Relaxed structures: R-3m KErS2(10-14) on P41212 SiO2(100)

3 cells of KErS2(10-14) on 3 of SiO2(100), with [20-2-1] along [011]; the film is strained by +1.3% and −2.0% in the plane and +0.5% along its normal. The learned potential PET-MAD placed the film on the substrate, for up to three pairs of terminations. DFT then relaxed up to 6 Å on each side of the interface, with the rest of the substrate held and the rest of the film rigid, and the same atoms of each slab alone.

The interface (21 Er, 21 K, 96 O, 42 S and 48 Si atoms), relaxed in r2SCAN+rVV10:
228
Lattice="4.9536 6.8552 0 -9.9073 6.8552 0 0 0 51.84" pbc="T T F"
O -3.817 3.572 6.662
O 1.137 3.572 6.662
O -3.817 10.427 6.662
O -4.325 6.293 7.142
O 0.629 6.293 7.142
O -4.325 13.148 7.142
O -6.868 5.474 7.221
O -1.915 5.474 7.221
O 3.039 5.474 7.221
Si -3.462 4.84 7.425
Si 1.492 4.84 7.425
Si -3.462 11.696 7.425
Si -5.82 6.593 7.467
Si -0.867 6.593 7.467
Si 4.087 6.593 7.467
O -1.288 1.179 7.933
O -6.242 8.034 7.933
O -1.288 8.034 7.933
O -3.611 4.765 9.082
O 1.343 4.765 9.082
O -3.611 11.62 9.082
Si -1.517 1.758 9.458
Si -6.471 8.613 9.458
Si -1.517 8.613 9.458
O -3.048 2.177 9.654
O -0.561 3.012 9.741
O -8.001 9.032 9.654
O -3.048 9.032 9.654
O -5.515 9.867 9.741
O -0.561 9.867 9.741
Si -3.976 3.47 9.964
Si 0.978 3.47 9.964
Si -3.976 10.325 9.964
O -6.112 7.317 10.366
O -1.158 7.317 10.366
O 3.796 7.317 10.366
O -3.779 3.877 11.514
O 1.174 3.877 11.514
O -3.779 10.733 11.514
Si -5.918 6.855 11.909
Si -0.964 6.855 11.909
Si 3.989 6.855 11.909
O -4.385 6.405 12.119
O 0.569 6.405 12.119
O -4.385 13.261 12.119
O -6.862 5.591 12.247
O -1.908 5.591 12.247
O 3.046 5.591 12.247
Si -3.441 5.141 12.457
Si 1.512 5.141 12.457
Si -3.441 11.997 12.457
O -1.303 1.264 12.853
O -6.256 8.119 12.853
O -1.303 8.119 12.853
O -3.651 4.691 13.991
O 1.302 4.691 13.991
O -3.651 11.547 13.991
Si -1.512 1.714 14.386
Si -6.466 8.569 14.386
Si -1.513 8.569 14.386
O -3.046 2.164 14.596
O -7.999 9.019 14.596
O -3.046 9.019 14.596
O -0.569 2.978 14.724
O -5.523 9.833 14.724
O -0.569 9.833 14.724
Si -3.989 3.428 14.934
Si 0.964 3.428 14.934
Si -3.989 10.283 14.934
O -6.128 7.305 15.329
O -1.174 7.305 15.329
O 3.779 7.305 15.329
O -3.779 3.877 16.467
O 1.174 3.877 16.467
O -3.779 10.733 16.467
Si -5.918 6.855 16.863
Si -0.964 6.855 16.863
Si 3.989 6.855 16.863
O -4.385 6.405 17.073
O 0.569 6.405 17.073
O -4.385 13.261 17.073
O -6.862 5.591 17.201
O -1.908 5.591 17.201
O 3.046 5.591 17.201
Si -3.441 5.141 17.411
Si 1.512 5.141 17.411
Si -3.441 11.997 17.411
O -1.303 1.264 17.806
O -6.256 8.119 17.806
O -1.303 8.119 17.806
O -3.651 4.691 18.944
O 1.302 4.691 18.944
O -3.651 11.547 18.944
Si -1.512 1.714 19.34
Si -6.466 8.569 19.34
Si -1.513 8.569 19.34
O -3.046 2.164 19.55
O -7.999 9.019 19.55
O -3.046 9.019 19.55
O -0.569 2.978 19.678
O -5.523 9.833 19.678
O -0.569 9.833 19.678
Si -3.989 3.428 19.888
Si 0.964 3.428 19.888
Si -3.989 10.283 19.888
O -6.07 7.229 20.186
O -1.264 7.299 20.266
O 3.836 7.36 20.351
O -3.824 3.863 21.439
O 1.245 3.964 21.388
O -3.813 10.655 21.439
Si -5.97 6.76 21.732
O 0.555 6.53 21.843
Si -1.029 6.791 21.759
Si 4.1 6.936 21.893
O -1.89 5.454 21.968
O -6.833 5.43 22.061
O -4.436 6.354 22.144
O -4.346 13.145 22.107
Si 1.488 5.293 22.275
O 3.015 5.795 22.273
Si -3.415 5.114 22.37
Si -3.403 11.877 22.396
O -6.588 8.013 22.531
O -0.92 1.413 22.827
O -1.537 7.844 22.881
O 1.007 4.927 23.775
O 0.099 9.639 23.784
O -4.641 8.879 23.851
O -3.531 11.311 23.93
O -3.318 4.73 23.983
Si -6.265 8.538 24.036
Si -0.911 8.451 24.238
O -7.059 9.98 24.247
Si -0.853 1.581 24.453
Si -3.618 3.283 24.679
Si -3.707 9.877 24.665
O -2.294 2.357 24.793
Si 1.484 3.787 24.785
O 0.292 2.678 24.958
O -2.199 9.247 24.991
O 4.376 7 25.099
O -0.03 7.493 25.143
O -6.581 7.541 25.184
K -4.594 6.529 26.261
S -4.625 9.959 26.592
S -4.316 3.426 26.744
S 1.844 4.784 26.683
Er -5.302 12.673 26.848
K -1.304 4.2 27.088
Er 0.872 7.46 27.052
K -7.832 8.55 27.142
Er -2.074 9.86 27.379
S -7.593 5.638 27.526
S -1.736 7.271 27.548
S -1.397 1.225 27.657
S -5.502 12.125 29.797
S 1.028 7.601 29.945
S -2.123 9.887 30.027
K 1.331 4.486 30.124
K -5.237 9.019 30.078
Er -1.191 1.004 30.217
Er -7.761 5.658 30.166
Er -4.391 3.356 30.366
S -1.744 3.707 30.424
S -5.018 5.957 30.424
K -1.989 6.785 30.381
S -8.348 8.289 30.407
S -1.174 1.028 32.942
S -4.477 3.313 32.942
S -7.779 5.598 32.942
Er -1.745 3.662 33.143
Er -5.048 5.947 33.143
K 0.733 7.089 33.143
Er -8.35 8.232 33.143
K -2.57 9.374 33.143
K -5.872 11.659 33.143
S 0.989 4.009 33.343
S -2.313 6.294 33.343
S -5.616 8.579 33.343
S -1.764 3.639 35.868
S -5.066 5.925 35.868
S -8.369 8.21 35.868
Er 0.967 3.988 36.069
Er -2.335 6.274 36.069
K 3.445 7.416 36.069
Er -5.638 8.559 36.069
K 0.143 9.701 36.069
K -3.16 11.986 36.069
S 0.399 6.621 36.27
S -2.903 8.906 36.27
S -6.205 11.191 36.27
S 0.949 3.966 38.794
S -2.354 6.251 38.794
S -5.656 8.536 38.794
K -2.098 3.172 38.996
K -5.401 5.457 38.996
Er 0.378 6.6 38.995
K -8.703 7.742 38.996
Er -2.925 8.885 38.995
Er -6.227 11.17 38.995
S 3.112 6.947 39.196
S -0.19 9.232 39.196
S -3.493 11.517 39.196
S 0.378 6.574 41.781
S -2.924 8.859 41.781
S -6.227 11.145 41.781
S -2.421 2.767 42.047
K 0.647 3.55 41.97
S -5.723 5.052 42.047
K -2.655 5.835 41.97
Er 3.084 6.926 41.971
S -9.026 7.337 42.047
K -5.958 8.121 41.97
Er -0.219 9.211 41.971
Er -3.521 11.496 41.971
Er -2.353 2.848 44.694
Er -5.655 5.133 44.694
S 3.152 7.006 44.721
Er -8.957 7.418 44.694
S -0.15 9.291 44.721
S -3.453 11.576 44.721
S 0.287 3.113 45.095
S -3.015 5.398 45.095
K 0.068 6.205 45.097
S -6.317 7.684 45.095
K -3.234 8.49 45.097
K -6.537 10.775 45.097

The strained slab of R-3m KErS2(10-14) alone (21 Er, 21 K and 42 S atoms), relaxed in r2SCAN+rVV10:
84
Lattice="4.9536 6.8552 0 -9.9073 6.8552 0 0 0 32" pbc="T T F"
K -1.362 4.109 7.012
S 1.75 4.948 7.04
K -4.665 6.394 7.01
S -1.552 7.233 7.039
K -7.967 8.68 7.017
S -4.855 9.518 7.04
S -1.149 1.01 7.422
S -4.452 3.296 7.422
S -7.754 5.581 7.422
Er 1.072 7.479 7.458
Er -2.23 9.764 7.458
Er -5.533 12.049 7.458
Er -1.086 1.088 10.145
Er -4.388 3.373 10.145
K 1.349 4.461 10.142
Er -7.69 5.658 10.145
K -1.954 6.746 10.141
S 1.133 7.553 10.052
K -5.256 9.031 10.142
S -2.169 9.838 10.052
S -5.471 12.123 10.052
S -1.698 3.703 10.331
S -5 5.988 10.331
S -8.303 8.273 10.332
S -1.125 1.046 12.878
S -4.428 3.331 12.878
S -7.73 5.616 12.878
Er -1.696 3.68 13.079
Er -4.999 5.965 13.079
K 0.782 7.107 13.079
Er -8.301 8.25 13.079
K -2.521 9.392 13.079
K -5.823 11.677 13.079
S 1.038 4.027 13.28
S -2.264 6.312 13.28
S -5.567 8.598 13.28
S -1.715 3.657 15.804
S -5.017 5.942 15.804
S -8.32 8.228 15.804
Er 1.016 4.006 16.005
Er -2.286 6.292 16.005
K 3.494 7.434 16.006
Er -5.588 8.577 16.005
K 0.192 9.719 16.006
K -3.111 12.004 16.006
S 0.449 6.639 16.206
S -2.854 8.924 16.206
S -6.156 11.209 16.206
S 0.998 3.984 18.73
S -2.305 6.269 18.73
S -5.607 8.554 18.73
K -2.049 3.19 18.932
K -5.351 5.475 18.932
Er 0.427 6.618 18.931
K -8.654 7.76 18.932
Er -2.876 8.903 18.931
Er -6.178 11.188 18.931
S 3.161 6.965 19.132
S -0.141 9.25 19.132
S -3.444 11.535 19.132
S 0.427 6.592 21.717
S -2.875 8.877 21.717
S -6.178 11.162 21.717
K 0.696 3.568 21.906
K -2.606 5.854 21.906
Er 3.133 6.944 21.907
K -5.909 8.139 21.906
Er -0.169 9.229 21.907
Er -3.472 11.514 21.907
S -2.372 2.785 21.983
S -5.674 5.07 21.983
S -8.977 7.355 21.983
Er -2.304 2.866 24.63
Er -5.606 5.151 24.63
Er -8.909 7.436 24.63
S 3.201 7.024 24.657
S -0.101 9.309 24.657
S -3.403 11.594 24.657
S 0.336 3.131 25.031
S -2.966 5.416 25.031
K 0.117 6.223 25.033
S -6.268 7.702 25.031
K -3.185 8.508 25.033
K -6.488 10.793 25.033

The interface (21 Er, 21 K, 96 O, 42 S and 48 Si atoms), relaxed in r2SCAN+rVV10:
228
Lattice="4.9536 6.8552 0 -9.9073 6.8552 0 0 0 56" pbc="T T F"
O -6.232 7.179 7.524
O -1.278 7.179 7.524
O 3.676 7.179 7.524
Si -5.951 7.031 9.001
Si -0.997 7.031 9.001
Si 3.956 7.031 9.001
O -9.335 6.581 9.471
O -4.381 6.581 9.471
O 0.573 6.581 9.471
O -6.78 5.717 9.784
O -1.826 5.717 9.784
O 3.128 5.717 9.784
O -1.304 1.395 10.071
Si -3.35 5.606 10.076
Si 1.604 5.606 10.076
O -6.258 8.251 10.071
O -1.305 8.251 10.071
Si -3.35 12.461 10.076
O -3.793 4.533 11.124
O 1.16 4.533 11.124
O -3.793 11.389 11.124
Si -1.573 1.703 11.609
Si -6.527 8.559 11.609
Si -1.573 8.559 11.609
O -8.092 8.934 11.844
O -3.138 8.934 11.844
O 1.815 8.934 11.844
O -0.68 2.967 12.09
O -5.633 9.822 12.09
O -0.68 9.822 12.09
Si -4.078 3.332 12.2
Si 0.876 3.332 12.2
Si -4.078 10.187 12.2
O -6.164 7.269 12.523
O -1.21 7.269 12.523
O 3.744 7.269 12.523
O -3.779 3.877 13.674
O 1.174 3.877 13.674
O -3.779 10.733 13.674
Si -5.918 6.855 14.07
Si -0.964 6.855 14.07
Si 3.989 6.855 14.07
O -4.385 6.405 14.28
O 0.569 6.405 14.28
O -4.385 13.261 14.28
O -6.862 5.591 14.408
O -1.908 5.591 14.408
O 3.046 5.591 14.408
Si -3.441 5.141 14.618
Si 1.512 5.141 14.618
Si -3.441 11.997 14.618
O -1.303 1.264 15.013
O -6.256 8.119 15.013
O -1.303 8.119 15.013
O -3.651 4.691 16.151
O 1.302 4.691 16.151
O -3.651 11.547 16.151
Si -1.512 1.714 16.547
Si -6.466 8.569 16.547
Si -1.513 8.569 16.547
O -3.046 2.164 16.757
O -7.999 9.019 16.757
O -3.046 9.019 16.757
O -0.569 2.978 16.885
O -5.523 9.833 16.885
O -0.569 9.833 16.885
Si -3.989 3.428 17.095
Si 0.964 3.428 17.095
Si -3.989 10.283 17.095
O -6.128 7.305 17.49
O -1.174 7.305 17.49
O 3.779 7.305 17.49
O -3.779 3.877 18.628
O 1.174 3.877 18.628
O -3.779 10.733 18.628
Si -5.918 6.855 19.023
Si -0.964 6.855 19.023
Si 3.989 6.855 19.023
O -4.385 6.405 19.233
O 0.569 6.405 19.233
O -4.385 13.261 19.233
O -6.862 5.591 19.361
O -1.908 5.591 19.361
O 3.046 5.591 19.361
Si -3.441 5.141 19.572
Si 1.512 5.141 19.572
Si -3.441 11.997 19.572
O -1.303 1.264 19.967
O -6.256 8.119 19.967
O -1.303 8.119 19.967
O -3.651 4.691 21.105
O 1.302 4.691 21.105
O -3.651 11.547 21.105
Si -1.512 1.714 21.5
Si -6.466 8.569 21.5
Si -1.513 8.569 21.5
O -3.046 2.164 21.71
O -7.999 9.019 21.71
O -3.046 9.019 21.71
O -0.569 2.978 21.838
O -5.523 9.833 21.838
O -0.569 9.833 21.838
Si -3.989 3.428 22.048
Si 0.964 3.428 22.048
Si -3.989 10.283 22.048
O 3.732 7.306 22.441
O -6.121 7.345 22.497
O -1.167 7.336 22.469
O 1.152 3.819 23.595
O -3.736 3.868 23.584
O -3.717 10.688 23.58
Si 4.082 6.627 23.842
O -4.255 13.207 23.87
O 0.688 6.409 24.014
Si -5.82 6.813 23.986
Si -0.891 6.829 23.986
O 3.151 5.342 24.089
O -4.283 6.4 24.136
O -1.799 5.503 24.212
O -6.777 5.576 24.34
Si 1.57 5.135 24.442
Si -3.34 5.134 24.529
Si -3.372 11.984 24.478
O -6.106 8.048 25.041
O 3.748 7.632 25.073
O -1.226 7.929 25.072
Si -1.671 2.093 25.756
O -0.592 3.195 25.89
O 1.415 4.832 26.009
O -3.815 11.754 25.992
O -3.514 4.75 26.081
O 1.773 9.048 26.065
Si -6.525 9.096 26.125
O -3.109 9.242 26.204
O -8.054 9.2 26.412
O -0.632 10.08 26.351
Si -1.57 8.731 26.475
Si 0.756 3.587 26.837
Si -4.074 3.416 26.877
O -5.489 9.974 26.867
Si -3.85 10.449 26.991
S -1.269 7.742 28.222
O 0.341 3.643 28.298
O -3.711 3.282 28.382
O -3.355 10.765 28.422
K -1.75 4.932 29.376
Er 0.619 8.946 30.193
S 0.943 6.316 30.358
K -5.626 7.574 30.499
S -5.815 10.7 30.473
Er -3.241 11.293 30.505
K 1.114 3.161 30.619
S -5.515 4.502 30.677
S -8.685 6.936 30.705
S -1.801 2.223 30.792
Er 3.465 6.414 30.831
S 0.209 8.768 33.059
S -3.133 11.007 33.231
Er -5.362 4.491 33.383
K 0.37 5.695 33.382
S 3.506 6.461 33.404
Er -2.068 2.288 33.462
Er -8.629 6.835 33.493
K -2.836 7.925 33.483
K -6.176 10.233 33.52
S -2.666 4.896 33.639
S -5.93 7.166 33.623
S 0.667 2.599 33.681
S -2.087 2.209 36.171
S -5.389 4.494 36.171
S -8.691 6.779 36.171
Er 0.645 2.558 36.372
Er -2.658 4.843 36.372
K 3.123 5.985 36.373
Er -5.96 7.128 36.372
K -0.18 8.27 36.373
K -3.482 10.555 36.373
S 0.077 5.19 36.573
S -3.225 7.475 36.573
S -6.528 9.76 36.573
S 0.626 2.535 39.097
S -2.676 4.82 39.097
S -5.979 7.105 39.097
K -2.421 1.741 39.299
K -5.723 4.026 39.299
Er 0.055 5.169 39.298
K -9.025 6.311 39.299
Er -3.247 7.454 39.298
Er -6.55 9.739 39.298
S 2.79 5.517 39.499
S -0.513 7.802 39.499
S -3.815 10.087 39.499
S 0.036 5.147 42.024
S -3.266 7.432 42.024
S -6.568 9.717 42.024
K 0.292 2.067 42.225
K -3.01 4.353 42.225
Er 2.768 5.495 42.225
K -6.313 6.638 42.225
Er -0.535 7.781 42.225
Er -3.837 10.066 42.225
S 2.2 8.128 42.425
S -1.103 10.413 42.425
S -4.405 12.698 42.425
S 2.769 5.47 45.011
S -0.534 7.755 45.011
S -3.836 10.04 45.011
K -0.265 4.731 45.199
K -3.568 7.016 45.199
Er 2.172 8.107 45.2
K -6.87 9.301 45.199
Er -1.131 10.392 45.2
Er -4.433 12.677 45.2
S -0.031 1.662 45.276
S -3.333 3.947 45.276
S -6.635 6.232 45.276
Er 0.038 1.744 47.923
Er -3.265 4.029 47.923
Er -6.567 6.314 47.923
S 2.24 8.187 47.95
S -1.062 10.472 47.95
S -4.365 12.757 47.95
S -0.625 4.294 48.324
K 2.458 5.101 48.326
S -3.927 6.579 48.324
K -0.844 7.386 48.326
S -7.23 8.864 48.324
K -4.146 9.671 48.326
